Relaxed crystal structures

Ni3MoO4(TeO3)2 (P212121), relaxed in r2SCAN+U:
{"group": "P2_12_12_1", "cell": {"a": 4.963, "b": 10.206, "c": 17.63}, "sites": [["Ni", "4a", 0.2005, 0.2181, 0.0669], ["Ni", "4a", 0.2474, 0.038, 0.2298], ["Ni", "4a", 0.248, 0.3901, 0.2159], ["Mo", "4a", 0.2042, 0.5139, 0.8976], ["Te", "4a", 0.1918, 0.7214, 0.1839], ["Te", "4a", 0.1936, 0.0324, 0.9182], ["O", "4a", 0.0421, 0.2127, 0.2307], ["O", "4a", 0.0681, 0.6504, 0.6176], ["O", "4a", 0.0717, 0.1444, 0.7153], ["O", "4a", 0.0731, 0.5775, 0.4556], ["O", "4a", 0.0787, 0.4205, 0.7079], ["O", "4a", 0.0773, 0.442, 0.3184], ["O", "4a", 0.0803, 0.9791, 0.3318], ["O", "4a", 0.084, 0.9155, 0.6279], ["O", "4a", 0.099, 0.8415, 0.4712], ["O", "4a", 0.1097, 0.6487, 0.9488]]}

Ni3TeO6 (R-3), relaxed in r2SCAN+U:
{"group": "R-3", "cell": {"a": 5.168, "c": 14.109}, "sites": [["Te", "3a", 0, 0, 0], ["Ni", "3b", 0, 0, 0.5], ["Ni", "6c", 0, 0, 0.3129], ["O", "18f", 0.2999, -0.0338, 0.0737]]}

Ni3TeO6 (C2), relaxed in r2SCAN+U:
{"group": "C2", "cell": {"a": 5.273, "b": 8.909, "c": 5.145, "beta": 110.98}, "sites": [["Te", "2a", 0, 0, 0], ["Ni", "2a", 0, 0.3402, 0], ["Ni", "2a", 0, 0.6694, 0], ["Ni", "2b", 0, 0.1766, 0.5], ["O", "4c", 0.7699, 0.0121, 0.2199], ["O", "4c", 0.215, 0.1598, 0.2337], ["O", "4c", 0.2387, 0.8396, 0.2084]]}

Ni3TeO6 (P1), relaxed in r2SCAN+U:
{"group": "P1", "cell": {"a": 10.961, "b": 5.537, "c": 5.519, "alpha": 55.41, "beta": 55.61, "gamma": 55.63}, "sites": [["Te", "1a", 0.996, 0.992, 0.992], ["Te", "1a", 0.4884, 0.0045, 0.015], ["Ni", "1a", 0.0915, 0.2001, 0.1941], ["Ni", "1a", 0.2472, 0.4763, 0.4834], ["Ni", "1a", 0.3335, 0.6914, 0.6899], ["Ni", "1a", 0.6494, 0.3158, 0.3211], ["Ni", "1a", 0.7332, 0.517, 0.5118], ["Ni", "1a", 0.8422, 0.6844, 0.6954], ["O", "1a", 0.1825, 0.7923, 0.0953], ["O", "1a", 0.0428, 0.3737, 0.7935], ["O", "1a", 0.8763, 0.1006, 0.3768], ["O", "1a", 0.6836, 0.7374, 0.1117], ["O", "1a", 0.5443, 0.3783, 0.7468], ["O", "1a", 0.381, 0.0876, 0.3885], ["O", "1a", 0.1219, 0.8962, 0.6186], ["O", "1a", 0.8043, 0.259, 0.8999], ["O", "1a", 0.9435, 0.6167, 0.2694], ["O", "1a", 0.6249, 0.8984, 0.6328], ["O", "1a", 0.3007, 0.268, 0.9008], ["O", "1a", 0.4385, 0.6248, 0.2627]]}

Ni3TeO6 (Cc), relaxed in r2SCAN+U:
{"group": "Cc", "cell": {"a": 8.905, "b": 5.212, "c": 9.523, "beta": 89.32}, "sites": [["Te", "4a", 0, 0.1697, 0], ["Ni", "4a", 0.3318, 0.1762, 0.9689], ["Ni", "4a", 0.6628, 0.1708, 0.0016], ["Ni", "4a", 0.3309, 0.1664, 0.2397], ["O", "4a", 0.1645, 0.319, 0.1022], ["O", "4a", 0.8419, 0.3466, 0.1066], ["O", "4a", 0.9854, 0.8462, 0.1002], ["O", "4a", -0.0016, 0.4676, 0.8773], ["O", "4a", 0.1553, -0.002, 0.8853], ["O", "4a", 0.8388, 0.0397, 0.882]]}

Ni3TeO6 (P-1), relaxed in r2SCAN+U:
{"group": "P-1", "cell": {"a": 5.19, "b": 5.2, "c": 9.684, "alpha": 78.87, "beta": 94.61, "gamma": 120.79}, "sites": [["Te", "1a", 0, 0, 0], ["Te", "1g", 0, 0.5, 0.5], ["Ni", "2i", 0.669, 0.3447, 0.97], ["Ni", "2i", 0.655, 0.2384, 0.2461], ["Ni", "2i", 0.6702, 0.8306, 0.4999], ["O", "2i", 0.3308, 0.261, 0.1093], ["O", "2i", 0.6938, 0.99, 0.1097], ["O", "2i", 0.9622, 0.6244, 0.1083], ["O", "2i", -0.0092, 0.2302, 0.3858], ["O", "2i", 0.3306, 0.8668, 0.3899], ["O", "2i", 0.6886, 0.5283, 0.3871]]}

Ni3MoO6 (C2), relaxed in r2SCAN+U:
{"group": "C2", "cell": {"a": 5.219, "b": 8.823, "c": 5.099, "beta": 109.97}, "sites": [["Mo", "2a", 0, 0, 0], ["Ni", "2a", 0, 0.3487, 0], ["Ni", "2a", 0, 0.6791, 0], ["Ni", "2b", 0, 0.189, 0.5], ["O", "4c", 0.7697, 0.0244, 0.2181], ["O", "4c", 0.2101, 0.1677, 0.2259], ["O", "4c", 0.2432, 0.8493, 0.2215]]}

Ni3TeO6 (P1), relaxed in r2SCAN+U:
{"group": "P1", "cell": {"a": 21.991, "b": 5.524, "c": 5.515, "alpha": 55.55, "beta": 55.59, "gamma": 55.63}, "sites": [["Te", "1a", 0.998, 0.992, 0.992], ["Te", "1a", 0.244, 0.9969, 1.0013], ["Te", "1a", 0.4907, 0.005, 0.0181], ["Te", "1a", 0.7443, 0.0026, 0.0101], ["Ni", "1a", 0.0449, 0.2012, 0.1965], ["Ni", "1a", 0.1195, 0.4848, 0.4909], ["Ni", "1a", 0.1701, 0.6873, 0.6921], ["Ni", "1a", 0.2944, 0.1952, 0.2015], ["Ni", "1a", 0.3702, 0.479, 0.4866], ["Ni", "1a", 0.4136, 0.6919, 0.6938], ["Ni", "1a", 0.5705, 0.3142, 0.3233], ["Ni", "1a", 0.617, 0.5061, 0.5083], ["Ni", "1a", 0.6643, 0.6902, 0.6976], ["Ni", "1a", 0.8241, 0.3167, 0.3212], ["Ni", "1a", 0.8666, 0.513, 0.5133], ["Ni", "1a", 0.9204, 0.6855, 0.6959], ["O", "1a", 0.0903, 0.7953, 0.0967], ["O", "1a", 0.0198, 0.3771, 0.7966], ["O", "1a", 0.9376, 0.1014, 0.3782], ["O", "1a", 0.062, 0.8977, 0.617], ["O", "1a", 0.9024, 0.2586, 0.8998], ["O", "1a", 0.9715, 0.6174, 0.2696], ["O", "1a", 0.3388, 0.7912, 0.0969], ["O", "1a", 0.268, 0.3767, 0.7964], ["O", "1a", 0.1919, 0.0919, 0.3844], ["O", "1a", 0.3075, 0.8973, 0.6281], ["O", "1a", 0.1484, 0.2717, 0.902], ["O", "1a", 0.2179, 0.62, 0.2722], ["O", "1a", 0.5882, 0.7365, 0.1145], ["O", "1a", 0.5193, 0.3773, 0.7486], ["O", "1a", 0.4366, 0.0894, 0.392], ["O", "1a", 0.5584, 0.8944, 0.637], ["O", "1a", 0.3973, 0.2682, 0.9036], ["O", "1a", 0.4655, 0.6254, 0.2665], ["O", "1a", 0.8401, 0.7422, 0.1143], ["O", "1a", 0.772, 0.3777, 0.747], ["O", "1a", 0.6806, 0.1067, 0.3841], ["O", "1a", 0.813, 0.896, 0.6291], ["O", "1a", 0.6514, 0.2563, 0.8996], ["O", "1a", 0.7195, 0.6245, 0.2624]]}

Ni3TeO6 (P1), relaxed in r2SCAN+U:
{"group": "P1", "cell": {"a": 10.267, "b": 5.525, "c": 7.516, "alpha": 84.68, "beta": 90.14, "gamma": 90.07}, "sites": [["Te", "1a", 0, 0.984, 0.992], ["Te", "1a", 0.2415, 0.4867, 0.4897], ["Te", "1a", 0.4915, 0.0073, -0.0092], ["Te", "1a", 0.7516, 0.5046, 0.4947], ["Ni", "1a", -0.0073, 0.3867, 0.1909], ["Ni", "1a", -0.0094, 0.9695, 0.4862], ["Ni", "1a", -0.0015, 0.3745, 0.6813], ["Ni", "1a", 0.2469, 0.8908, 0.6892], ["Ni", "1a", 0.2514, 0.4708, 0.986], ["Ni", "1a", 0.2431, 0.8714, 0.1843], ["Ni", "1a", 0.4965, 0.6296, 0.3065], ["Ni", "1a", 0.5028, 0.0076, 0.4883], ["Ni", "1a", 0.4943, 0.3764, 0.6839], ["Ni", "1a", 0.7459, 0.1273, 0.8069], ["Ni", "1a", 0.7375, 0.5037, -0.0083], ["Ni", "1a", 0.7487, 0.8809, 0.1809], ["O", "1a", 0.1423, 0.174, 0.0807], ["O", "1a", 0.9253, 0.0261, 0.2289], ["O", "1a", 0.9126, 0.3021, 0.9264], ["O", "1a", 0.0877, 0.6896, 0.0757], ["O", "1a", 0.8381, 0.834, 0.9345], ["O", "1a", 0.0683, 0.0184, 0.7527], ["O", "1a", 0.3986, 0.6689, 0.5606], ["O", "1a", 0.1773, 0.5245, 0.7297], ["O", "1a", 0.1692, 0.8148, 0.437], ["O", "1a", 0.3362, 0.1967, 0.5718], ["O", "1a", 0.0828, 0.3295, 0.4348], ["O", "1a", 0.3125, 0.5145, 0.2519], ["O", "1a", 0.6555, 0.1651, 0.0508], ["O", "1a", 0.4268, 0.982, 0.2351], ["O", "1a", 0.4158, 0.3154, 0.9262], ["O", "1a", 0.5857, 0.7084, 0.0693], ["O", "1a", 0.3326, 0.8372, 0.9344], ["O", "1a", 0.5624, 0.0185, 0.75], ["O", "1a", 0.8997, 0.667, 0.5747], ["O", "1a", 0.6776, 0.4792, 0.7352], ["O", "1a", 0.6568, 0.8011, 0.4167], ["O", "1a", 0.8393, 0.1993, 0.5707], ["O", "1a", 0.5888, 0.3422, 0.4339], ["O", "1a", 0.817, 0.5259, 0.2503]]}

Ni3TeO6 (P1), relaxed in r2SCAN+U:
{"group": "P1", "cell": {"a": 20.553, "b": 5.516, "c": 7.531, "alpha": 84.67, "beta": 90.08, "gamma": 90.04}, "sites": [["Te", "1a", 0.002, 0.985, 0.991], ["Te", "1a", 0.1247, 0.4894, 0.4893], ["Te", "1a", 0.2485, 0.9903, 0.9899], ["Te", "1a", 0.3706, 0.4877, 0.4899], ["Te", "1a", 0.4961, 0.0059, 0.989], ["Te", "1a", 0.6237, 0.5009, 0.4913], ["Te", "1a", 0.7492, -0.0009, 0.9907], ["Te", "1a", 0.8776, 0.5028, 0.4926], ["Ni", "1a", 0.999, 0.3885, 0.1936], ["Ni", "1a", 0.9976, 0.9682, 0.4849], ["Ni", "1a", 0.0013, 0.3743, 0.6777], ["Ni", "1a", 0.1245, 0.8897, 0.6895], ["Ni", "1a", 0.1245, 0.4733, 0.9807], ["Ni", "1a", 0.1247, 0.8776, 0.1865], ["Ni", "1a", 0.2485, 0.391, 0.1891], ["Ni", "1a", 0.248, 0.9731, 0.4814], ["Ni", "1a", 0.2483, 0.3784, 0.6865], ["Ni", "1a", 0.373, 0.8935, 0.6902], ["Ni", "1a", 0.3757, 0.4713, 0.9842], ["Ni", "1a", 0.3712, 0.8732, 0.1822], ["Ni", "1a", 0.4977, 0.6278, 0.302], ["Ni", "1a", 0.5004, 0.0054, 0.4871], ["Ni", "1a", 0.497, 0.377, 0.6841], ["Ni", "1a", 0.6233, 0.123, 0.8032], ["Ni", "1a", 0.6228, 0.4985, 0.9915], ["Ni", "1a", 0.6233, 0.8755, 0.1765], ["Ni", "1a", 0.75, 0.6233, 0.3045], ["Ni", "1a", 0.7502, 0.0007, 0.49], ["Ni", "1a", 0.7498, 0.3742, 0.6772], ["Ni", "1a", 0.8751, 0.1248, 0.8035], ["Ni", "1a", 0.8721, 0.5023, 0.9892], ["Ni", "1a", 0.8767, 0.8811, 0.1815], ["O", "1a", 0.073, 0.1755, 0.0785], ["O", "1a", 0.965, 0.0259, 0.228], ["O", "1a", 0.9584, 0.3018, 0.9239], ["O", "1a", 0.0463, 0.6907, 0.0754], ["O", "1a", 0.9212, 0.8336, 0.9349], ["O", "1a", 0.0357, 0.0164, 0.7522], ["O", "1a", 0.1978, 0.6733, 0.5789], ["O", "1a", 0.0891, 0.5217, 0.7282], ["O", "1a", 0.0867, 0.8148, 0.4355], ["O", "1a", 0.1706, 0.196, 0.5742], ["O", "1a", 0.0453, 0.3295, 0.4333], ["O", "1a", 0.1592, 0.5209, 0.2502], ["O", "1a", 0.3218, 0.1734, 0.0788], ["O", "1a", 0.2128, 0.0249, 0.2286], ["O", "1a", 0.2111, 0.317, 0.9352], ["O", "1a", 0.2938, 0.6962, 0.0729], ["O", "1a", 0.1678, 0.8354, 0.9358], ["O", "1a", 0.2829, 0.0204, 0.7507], ["O", "1a", 0.449, 0.6683, 0.5603], ["O", "1a", 0.3384, 0.526, 0.7291], ["O", "1a", 0.3348, 0.8164, 0.436], ["O", "1a", 0.4176, 0.1967, 0.572], ["O", "1a", 0.2906, 0.3334, 0.4363], ["O", "1a", 0.4054, 0.5134, 0.2519], ["O", "1a", 0.578, 0.1628, 0.048], ["O", "1a", 0.4635, 0.9795, 0.2329], ["O", "1a", 0.4582, 0.3149, 0.9263], ["O", "1a", 0.543, 0.7054, 0.066], ["O", "1a", 0.4164, 0.8362, 0.9328], ["O", "1a", 0.5307, 0.0193, 0.7476], ["O", "1a", 0.7035, 0.6655, 0.549], ["O", "1a", 0.5899, 0.4828, 0.7319], ["O", "1a", 0.5775, 0.8003, 0.4144], ["O", "1a", 0.6694, 0.2008, 0.5654], ["O", "1a", 0.5429, 0.3398, 0.4333], ["O", "1a", 0.6571, 0.518, 0.25], ["O", "1a", 0.829, 0.1654, 0.0484], ["O", "1a", 0.7159, 0.9811, 0.232], ["O", "1a", 0.7033, 0.2977, 0.9145], ["O", "1a", 0.7958, 0.7017, 0.0679], ["O", "1a", 0.67, 0.8327, 0.9318], ["O", "1a", 0.7834, 0.0151, 0.7497], ["O", "1a", 0.9515, 0.6663, 0.5723], ["O", "1a", 0.8409, 0.4764, 0.7336], ["O", "1a", 0.83, 0.7986, 0.4152], ["O", "1a", 0.9222, 0.1983, 0.5686], ["O", "1a", 0.7973, 0.3358, 0.4326], ["O", "1a", 0.9107, 0.5245, 0.2487]]}

Ni3TeO6 (R-3), relaxed in r2SCANh:
{"group": "R-3", "cell": {"a": 5.143, "c": 14.041}, "sites": [["Te", "3a", 0, 0, 0], ["Ni", "3b", 0, 0, 0.5], ["Ni", "6c", 0, 0, 0.3136], ["O", "18f", 0.3004, -0.0335, 0.0736]]}

Ni3TeO6 (P-31c), relaxed in r2SCAN+U:
{"group": "P-31c", "cell": {"a": 5.16, "c": 9.468}, "sites": [["Te", "2b", 0, 0, 0], ["Ni", "2c", "1/3", "2/3", 0.25], ["Ni", "4f", "1/3", "2/3", 0.9715], ["O", "12i", 0.3031, -0.0307, 0.1099]]}
